Relaxed surfaces of MoTa6N7 (P31)

Miller indices refer to the conventional cell with roughly a = 7.8 Å, c = 8.6 Å. A slab's termination, or an adsorbate's site, needn't be the most stable one. Unless it was free, the lattice is the bulk crystal's, which may come from another functional.

A (11-20) slab (9 Mo, 63 N and 54 Ta atoms), relaxed in r2SCAN with the first 48 atoms held:
126
Lattice="8.6108 0 0 0 13.4251 0 0 0 26.5459" pbc="T T F"
Ta 2.879 1.278 11.325
Mo 5.738 1.275 11.333
Ta 8.603 1.27 11.344
N 1.442 10.215 11.345
N 4.309 10.234 11.34
N 7.169 10.22 11.344
Ta 5.74 4.147 11.9
Ta 0.001 4.166 11.896
Ta 2.871 4.164 11.897
N 1.437 13.117 11.891
N 4.302 13.09 11.886
N 7.176 13.107 11.895
N 1.439 2.556 12.44
Ta 5.732 7.042 12.45
N 4.299 2.566 12.45
N 7.182 2.57 12.454
Ta 0.009 7.021 12.452
Mo 2.868 7.029 12.451
N 1.435 5.43 12.998
N 4.307 5.429 13.009
N 7.172 5.447 12.989
Ta -0.001 9.906 12.987
Ta 2.871 9.9 13.006
Ta 5.741 9.9 13.004
N 7.178 8.304 13.543
Ta 0.001 12.786 13.543
Ta 5.742 12.784 13.541
N 1.432 8.314 13.569
N 4.305 8.313 13.55
Ta 2.869 12.797 13.556
Ta 0 2.246 14.114
Ta 2.87 2.227 14.11
Ta 5.74 2.24 14.096
N 1.436 11.188 14.102
N 4.307 11.191 14.109
N 7.177 11.184 14.108
N 1.428 0.639 14.65
N 4.312 0.64 14.645
Ta 2.862 5.113 14.649
N 7.179 0.635 14.664
Ta 5.749 5.126 14.666
Mo 8.608 5.121 14.66
N 1.442 3.502 15.22
N 4.309 3.521 15.215
N 7.169 3.508 15.219
Ta 2.879 7.991 15.201
Mo 5.738 7.988 15.208
Ta 8.603 7.982 15.22
Ta 2.886 8.029 7.586
Ta 8.596 8.027 7.598
Mo 5.734 8.065 7.663
Ta 0.013 10.933 8.031
Ta 2.864 10.922 8.028
Ta 5.738 10.865 8.049
N 1.436 6.633 8.096
N 4.297 6.631 8.094
N 7.176 6.633 8.097
Ta -0.001 0.283 8.593
Ta 5.744 0.359 8.565
N 1.438 9.333 8.622
N 4.287 9.352 8.64
N 7.195 9.358 8.634
Mo 2.867 0.302 8.696
Ta 2.861 3.12 9.148
Ta 8.61 3.129 9.12
N 1.417 12.144 9.138
N 7.187 12.161 9.145
Ta 5.757 3.096 9.153
N 4.319 12.138 9.158
Ta 2.869 6.095 9.61
Ta 5.739 6.055 9.592
Ta 8.61 6.068 9.611
N 1.425 1.596 9.739
N 4.324 1.598 9.704
N 7.165 1.56 9.716
N 1.441 4.469 10.207
N 4.297 4.467 10.201
N 7.179 4.46 10.212
Ta 2.87 8.951 10.249
Ta 5.739 8.962 10.247
Ta 0.002 8.971 10.257
N 1.437 7.342 10.792
N 4.299 7.334 10.794
N 7.18 7.338 10.803
Ta 2.865 11.825 10.776
Ta 5.747 11.84 10.787
Mo 8.608 11.83 10.797
N 4.307 6.373 15.749
N 1.429 6.39 15.751
N 7.177 6.382 15.757
Ta 0.002 10.883 15.762
Ta 2.873 10.88 15.774
Ta 5.742 10.865 15.778
Mo 2.868 0.356 16.337
N 1.438 9.245 16.293
N 4.308 9.251 16.304
N 7.171 9.25 16.302
Ta 0.011 0.381 16.376
Ta 5.728 0.399 16.378
Ta 0.001 3.19 16.898
Ta 2.871 3.165 16.933
Ta 5.739 3.204 16.918
N 1.443 12.155 16.86
N 4.315 12.155 16.909
N 7.169 12.166 16.879
N 7.177 1.652 17.247
N 1.42 1.639 17.276
N 4.316 1.644 17.273
Ta 0.003 6.031 17.445
Ta 5.737 6.016 17.449
Ta 2.872 6.018 17.458
N 1.434 4.5 17.789
N 4.303 4.503 17.804
N 7.18 4.51 17.794
Ta 0.004 8.836 18.008
Ta 5.737 8.846 17.981
Ta 2.873 8.854 18.007
N 1.431 7.35 18.349
N 4.31 7.348 18.339
N 7.175 7.345 18.334
Mo 0.014 11.617 18.425
Ta 5.801 11.584 18.508
Ta 2.841 11.664 18.471
N 1.446 10.229 18.864
N 4.306 10.229 18.881
N 7.169 10.19 18.891

A (11-20) slab (9 Mo, 63 N and 54 Ta atoms), relaxed in r2SCAN with the first 42 atoms held:
126
Lattice="8.6108 0 0 0 13.4251 0 0 0 25.9852" pbc="T T F"
N 1.437 6.404 11.33
N 4.302 6.377 11.325
N 7.176 6.394 11.335
Ta 0.001 10.879 11.336
Ta 2.871 10.876 11.337
Ta 5.74 10.859 11.34
Ta 0.009 0.309 11.892
Mo 2.868 0.317 11.89
Ta 5.732 0.329 11.889
N 1.439 9.268 11.88
N 4.299 9.279 11.889
N 7.182 9.282 11.893
Ta -0.001 3.193 12.427
Ta 2.871 3.187 12.446
Ta 5.741 3.187 12.443
N 1.435 12.143 12.438
N 4.307 12.142 12.449
N 7.172 12.159 12.428
N 1.432 1.601 13.008
N 4.305 1.601 12.989
N 7.178 1.592 12.983
Ta 0.001 6.074 12.982
Ta 2.869 6.085 12.995
Ta 5.742 6.072 12.981
N 1.436 4.475 13.541
N 4.307 4.479 13.548
N 7.177 4.471 13.548
Ta 2.87 8.94 13.549
Ta 5.74 8.952 13.535
Ta 0 8.958 13.553
N 7.179 7.348 14.103
N 1.428 7.351 14.089
N 4.312 7.353 14.084
Ta 2.862 11.826 14.089
Ta 5.749 11.838 14.105
Mo 8.608 11.833 14.099
Ta 2.879 1.278 14.64
Mo 5.738 1.275 14.648
Ta 8.603 1.27 14.659
N 1.442 10.215 14.66
N 4.309 10.234 14.655
N 7.169 10.22 14.659
N 4.357 9.977 7.144
Ta 2.856 4.178 7.6
Ta 5.747 4.169 7.587
Ta 8.589 4.177 7.631
N 6.993 12.578 7.615
N 1.644 12.66 7.619
Ta 0.004 7.049 7.997
Ta 5.706 7.078 8.04
N 1.434 2.78 8.139
N 4.294 2.77 8.108
N 7.176 2.769 8.141
Mo 2.871 7.004 8.18
Ta 2.933 9.837 8.456
Ta 5.727 9.884 8.5
N 1.407 5.469 8.594
N 4.325 5.452 8.615
N 7.162 5.531 8.579
Ta 0.001 9.854 8.624
Ta 0.004 12.689 8.698
N 7.168 8.311 9.131
Ta 2.824 12.77 9.106
Ta 5.79 12.76 9.099
N 1.403 8.319 9.168
N 4.326 8.309 9.196
Ta 2.867 2.247 9.643
Ta 8.608 2.207 9.64
Ta 5.741 2.255 9.641
N 1.455 11.136 9.729
N 7.175 11.134 9.748
N 4.308 11.199 9.671
N 4.304 0.672 10.14
N 1.471 0.641 10.228
N 7.144 0.639 10.24
Ta 2.86 5.12 10.24
Ta 5.746 5.141 10.251
Mo 8.605 5.134 10.256
N 1.432 3.498 10.802
N 4.304 3.519 10.801
N 7.179 3.509 10.796
Ta 2.869 7.999 10.778
Mo 5.747 7.993 10.793
Ta 8.602 7.974 10.787
Ta 5.737 4.144 15.207
Ta 0 4.159 15.192
Ta 2.872 4.153 15.2
N 1.43 13.118 15.195
N 4.308 13.099 15.189
N 7.174 13.108 15.202
N 1.437 2.545 15.745
Ta 0.01 7.014 15.736
Mo 2.872 7.026 15.724
N 4.309 2.552 15.756
N 7.167 2.552 15.755
Ta 5.731 7.037 15.757
N 7.169 5.421 16.25
N 1.45 5.42 16.26
N 4.294 5.413 16.281
Ta 0.004 9.944 16.375
Ta 2.87 9.953 16.395
Ta 5.741 9.957 16.389
N 1.443 8.285 16.898
N 4.271 8.306 16.854
N 7.205 8.269 16.879
Ta 0.003 12.796 16.892
Ta 2.87 12.791 16.905
Ta 5.737 12.785 16.89
N 1.428 11.244 17.239
N 4.31 11.245 17.249
N 7.183 11.236 17.237
Ta 5.74 2.213 17.441
Ta 2.868 2.201 17.457
Ta 8.609 2.186 17.465
N 1.429 0.681 17.798
N 4.311 0.685 17.786
N 7.172 0.676 17.785
Ta 2.846 5.032 17.935
Mo 8.599 5.009 17.886
Ta 5.767 5.021 17.976
N 7.181 3.548 18.347
N 1.426 3.587 18.334
N 4.3 3.584 18.342
Ta 8.552 7.546 18.443
Mo 5.713 7.605 18.4
Ta 2.904 7.769 18.406

A (10-10) slab (6 Mo, 42 N and 36 Ta atoms), relaxed in r2SCAN with the first 30 atoms held:
84
Lattice="7.751 0 0 0 8.6108 0 0 0 27.7002" pbc="T T F"
N 1.113 1.428 11.599
N 1.114 4.312 11.593
N 1.109 7.179 11.612
Ta 5.545 -0.001 12.238
Ta 5.541 2.871 12.257
Ta 5.542 5.741 12.255
N 3.877 1.436 12.562
N 3.871 4.307 12.566
N 3.878 7.177 12.57
Ta 0.56 0.009 13.217
Mo 0.553 2.868 13.212
Ta 0.543 5.732 13.204
N 6.633 1.432 13.538
N 6.643 4.305 13.521
N 6.654 7.178 13.52
Ta 3.31 0.001 14.163
Ta 3.312 2.871 14.165
Ta 3.325 5.74 14.176
N 1.664 1.435 14.485
N 1.66 4.307 14.495
N 1.655 7.172 14.468
Ta 6.097 2.879 15.112
Mo 6.096 5.738 15.12
Ta 6.095 8.603 15.133
N 4.433 1.439 15.439
N 4.419 4.299 15.442
N 4.414 7.182 15.444
Ta 1.113 2.862 16.073
Ta 1.095 5.749 16.082
Mo 1.102 8.608 16.079
Ta 7.15 0.012 7.584
Ta 7.184 2.846 7.58
Ta 7.188 5.74 7.588
N 5.695 1.429 7.867
N 5.725 4.304 7.873
N 5.707 7.177 7.863
Ta 2.16 2.883 8.392
Ta 2.193 8.605 8.424
Mo 2.125 5.742 8.528
N 0.566 1.429 8.812
N 0.533 4.284 8.792
N 0.534 7.205 8.784
Mo 4.99 0.003 9.336
Ta 4.99 2.859 9.301
Ta 4.963 5.748 9.278
N 3.303 1.429 9.653
N 3.339 4.296 9.672
N 3.327 7.196 9.663
Ta 7.739 5.742 10.34
Ta 7.742 0 10.358
Ta 0.003 2.869 10.359
N 6.086 1.44 10.679
N 6.064 4.305 10.665
N 6.075 7.171 10.673
Ta 2.778 0.001 11.263
Ta 2.764 2.871 11.26
Ta 2.784 5.741 11.266
N 7.175 1.434 16.391
N 7.195 4.307 16.391
N 7.178 7.175 16.401
Ta 3.869 0.002 17.047
Ta 3.883 2.869 17.035
Ta 3.879 5.741 17.025
N 2.205 1.433 17.337
N 2.204 4.31 17.327
N 2.214 7.176 17.338
Ta 6.668 0 18.041
Ta 6.662 2.869 18.045
Ta 6.688 5.741 18.039
N 4.997 1.428 18.297
N 4.996 4.314 18.29
N 4.997 7.179 18.337
Ta 1.592 2.871 18.977
Ta 1.602 5.742 18.974
Ta 1.614 8.609 18.957
N 0.064 1.432 19.104
N 0.056 4.306 19.114
N 0.064 7.179 19.107
Mo 4.269 2.872 19.779
Ta 4.26 5.707 19.846
Ta 4.255 0.037 19.856
N 2.809 1.432 20.037
N 2.819 4.309 20.034
N 2.823 7.177 20.042

A (2-1-11) slab (9 Mo, 63 N and 54 Ta atoms), relaxed in r2SCAN with the first 49 atoms held:
126
Lattice="11.5855 0 0 3.8071 10.9421 0 0 0 25.8276" pbc="T T F"
Ta 3.8 5.456 10.893
N 9.309 0.346 10.984
Ta 9.648 2.533 11.062
N 7.366 8.385 11.14
Ta 7.705 10.565 11.23
N 13.213 5.46 11.31
Mo 13.535 7.669 11.39
N 7.469 2.564 11.472
Ta 7.784 4.763 11.562
Ta 2.031 1.848 11.729
N 5.526 10.589 11.654
N 11.361 7.685 11.815
Ta 11.686 9.865 11.898
N 5.613 4.774 11.968
N 11.451 1.868 12.146
Ta 5.945 6.959 12.067
Ta 11.782 4.05 12.237
N 9.505 9.91 12.327
Ta 6.023 1.157 12.405
N 3.773 6.979 12.494
Ta 4.087 9.179 12.556
N 9.598 4.082 12.656
Ta 9.931 6.274 12.727
N 3.845 1.181 12.811
Ta 4.188 3.356 12.916
N 13.491 9.212 12.99
Ta 10.026 0.46 13.066
N 7.757 6.3 13.147
Ta 8.076 8.489 13.233
N 2.008 3.38 13.319
Ta 2.331 5.575 13.4
N 7.842 0.475 13.491
Ta 8.156 2.671 13.584
N 5.895 8.511 13.666
N 11.736 5.593 13.834
Ta 6.22 10.71 13.756
Ta 12.063 7.791 13.906
N 5.987 2.683 13.999
Mo 6.309 4.873 14.088
Mo 12.15 1.966 14.246
N 4.052 10.705 14.161
N 9.885 7.806 14.341
Ta 10.2 10.006 14.427
N 4.123 4.896 14.518
Ta 4.463 7.083 14.596
N 9.958 1.992 14.674
Ta 10.298 4.172 14.764
N 8.027 10.01 14.844
Mo 4.542 1.276 14.924
N 6.65 6.646 7.579
Ta 6.89 8.526 7.591
N 12.458 3.806 7.729
Ta 12.728 5.689 7.774
N 4.948 8.944 7.997
Mo 7.121 2.982 8.066
Ta 1.307 0.078 8.17
N 10.777 6.108 8.197
N 5.071 3.177 8.342
Ta 10.945 8.227 8.278
Ta 5.251 5.261 8.413
N 10.88 0.262 8.565
Ta 11.114 2.365 8.564
N 8.839 8.309 8.675
Ta 9.141 10.359 8.719
N 3.09 5.468 8.798
Ta 3.398 7.568 8.827
N 8.991 2.507 9.037
Ta 9.275 4.617 8.979
Ta 3.594 1.707 9.093
N 6.987 10.458 9.156
N 12.856 7.616 9.307
Ta 13.179 9.776 9.321
N 7.099 4.624 9.477
Ta 7.447 6.798 9.55
N 1.38 1.712 9.59
Ta 1.689 3.895 9.694
Ta 7.53 1.029 9.833
N 10.996 9.762 9.765
N 5.22 6.831 9.975
Ta 5.57 9.037 10.068
N 11.077 3.932 10.151
Ta 11.426 6.165 10.235
N 5.337 1.015 10.289
Ta 5.66 3.227 10.388
N 3.378 9.059 10.452
Mo 11.495 0.339 10.567
N 9.257 6.154 10.637
Mo 9.542 8.362 10.734
N 3.487 3.25 10.8
N 13.881 7.099 15.005
Ta 14.186 9.324 15.077
N 8.108 4.178 15.167
N 2.367 1.29 15.338
Ta 8.432 6.401 15.253
Ta 2.692 3.487 15.424
N 12.002 9.312 15.488
Ta 8.504 0.582 15.642
N 6.241 6.409 15.665
N 12.109 3.5 15.836
Ta 6.569 8.606 15.829
N 6.282 0.568 15.983
Ta 12.402 5.715 15.952
N 4.35 8.61 16.137
Ta 6.697 2.769 16.172
N 10.203 5.699 16.275
Ta 4.742 10.8 16.314
N 4.454 2.773 16.488
Ta 10.589 7.895 16.471
Ta 4.858 4.983 16.626
N 14.103 10.823 16.637
Ta 10.655 2.065 16.82
N 8.37 7.915 16.802
Ta 8.717 10.166 16.895
N 8.498 2.192 17.047
N 2.593 5.006 17.006
Ta 2.986 7.208 17.057
N 6.611 10.254 17.195
Ta 8.95 4.268 17.298
Ta 3.073 1.41 17.375
N 12.436 7.337 17.354
N 6.704 4.444 17.505
Mo 12.801 9.297 17.463
N 0.955 1.492 17.629
Mo 7.048 6.39 17.642
Ta 12.759 3.556 17.863
N 10.688 3.597 18.168

A (11-21) slab (9 Mo, 63 N and 54 Ta atoms), relaxed in r2SCAN with the first 48 atoms held:
126
Lattice="11.5855 0 0 -3.8071 10.9421 0 0 0 25.4048" pbc="T T F"
N 8.743 1.61 10.721
Ta 8.432 3.81 10.794
N -0.897 9.657 10.887
Ta 2.6 0.907 10.984
N 4.854 6.738 11.052
Ta 4.531 8.926 11.15
N -0.976 3.842 11.237
Ta -1.296 6.03 11.319
N 4.77 0.906 11.402
Mo 4.447 3.122 11.483
Ta 10.189 0.206 11.64
N 6.711 8.951 11.568
N 0.876 6.038 11.743
Mo 0.547 8.235 11.825
N 6.63 3.144 11.901
Ta 6.288 5.324 11.996
N 0.787 0.22 12.073
Ta 0.457 2.423 12.146
N 2.727 8.261 12.237
Ta 2.398 10.441 12.33
N 8.475 5.347 12.402
Ta 8.157 7.549 12.496
N 2.629 2.434 12.584
Ta 2.327 4.635 12.662
N 4.582 10.473 12.746
Ta 8.067 1.731 12.832
N -1.261 7.559 12.912
Ta -1.582 9.739 12.999
N 4.491 4.652 13.084
N 10.238 1.744 13.233
Mo 4.158 6.845 13.161
Ta 9.907 3.926 13.337
N 0.598 9.775 13.434
Ta 4.068 1.026 13.491
N 6.356 6.87 13.591
Ta 6.013 9.049 13.678
N 0.51 3.958 13.754
Ta 0.168 6.154 13.832
N 6.252 1.047 13.918
Ta 5.924 3.241 13.997
N 8.195 9.093 14.082
Ta 0.09 0.34 14.182
N 2.343 6.159 14.255
Ta 2.032 8.359 14.328
N 8.095 3.264 14.421
Ta 7.785 5.457 14.518
N 2.262 0.345 14.586
Ta 1.938 2.533 14.684
Ta 5.322 7.203 7.608
N -0.27 2.078 7.676
Ta -0.557 3.949 7.703
N 1.67 10.263 7.826
Ta 5.237 1.266 7.881
N 7.274 7.246 7.954
N 1.425 4.411 8.088
Mo 7.066 9.395 8.101
Ta 1.277 6.478 8.234
N 7.225 1.527 8.316
Mo 6.996 3.625 8.413
Ta 1.109 0.703 8.489
Ta 3.026 8.841 8.549
N -2.439 9.549 8.458
N 3.385 6.685 8.579
N 9.161 3.754 8.755
Ta 8.791 5.86 8.75
N 3.298 0.91 8.918
Ta 2.973 3.017 8.892
Ta 8.725 0.11 9.089
N 5.208 8.788 9.071
N -0.613 5.93 9.234
Ta -0.973 8.131 9.208
N 5.084 3.004 9.349
Ta 4.826 5.177 9.442
N 10.882 0.075 9.571
Mo 10.532 2.237 9.649
N 1.198 8.122 9.674
Ta 0.891 10.307 9.767
N 6.998 5.208 9.919
Ta 6.671 7.401 9.991
N 1.204 2.294 10.066
Ta 0.811 4.488 10.155
N 3.111 10.343 10.238
Ta 6.555 1.605 10.314
N 8.873 7.409 10.379
N 3.009 4.536 10.54
Ta -3.059 9.631 10.474
Ta 2.7 6.747 10.639
N 4.201 8.366 14.773
Ta 3.876 10.578 14.832
N -1.642 5.462 14.941
Mo -1.94 7.681 15.002
N 4.115 2.555 15.092
Ta 3.786 4.771 15.152
Mo 9.541 1.859 15.307
N 6.069 10.576 15.259
N 0.227 7.687 15.424
N 5.981 4.759 15.604
Ta -0.09 9.903 15.559
Ta 5.668 7.026 15.749
N 0.137 1.873 15.763
N 2.108 9.874 15.847
Ta -0.159 4.078 15.903
Ta 5.56 1.115 16.09
N 7.89 6.971 16.069
N 2.034 4.055 16.222
Ta 7.532 9.148 16.286
N 7.786 1.126 16.395
Ta 1.681 6.245 16.443
Mo 1.554 0.431 16.649
Ta 7.406 3.31 16.551
N -1.816 9.125 16.634
N 3.889 6.276 16.729
N 9.615 3.349 16.916
Ta 3.374 8.506 16.899
N 3.673 0.564 16.987
Ta 9.259 5.614 16.981
Ta 3.425 2.637 17.142
N -0.223 5.694 17.244
N 5.651 8.615 17.15
Ta 5.354 10.688 17.266
N 5.558 2.77 17.424
Ta -0.43 7.748 17.454
Ta 5.154 4.776 17.6
N 7.549 10.829 17.586
Ta 10.92 1.86 17.716
N 1.629 7.813 17.773
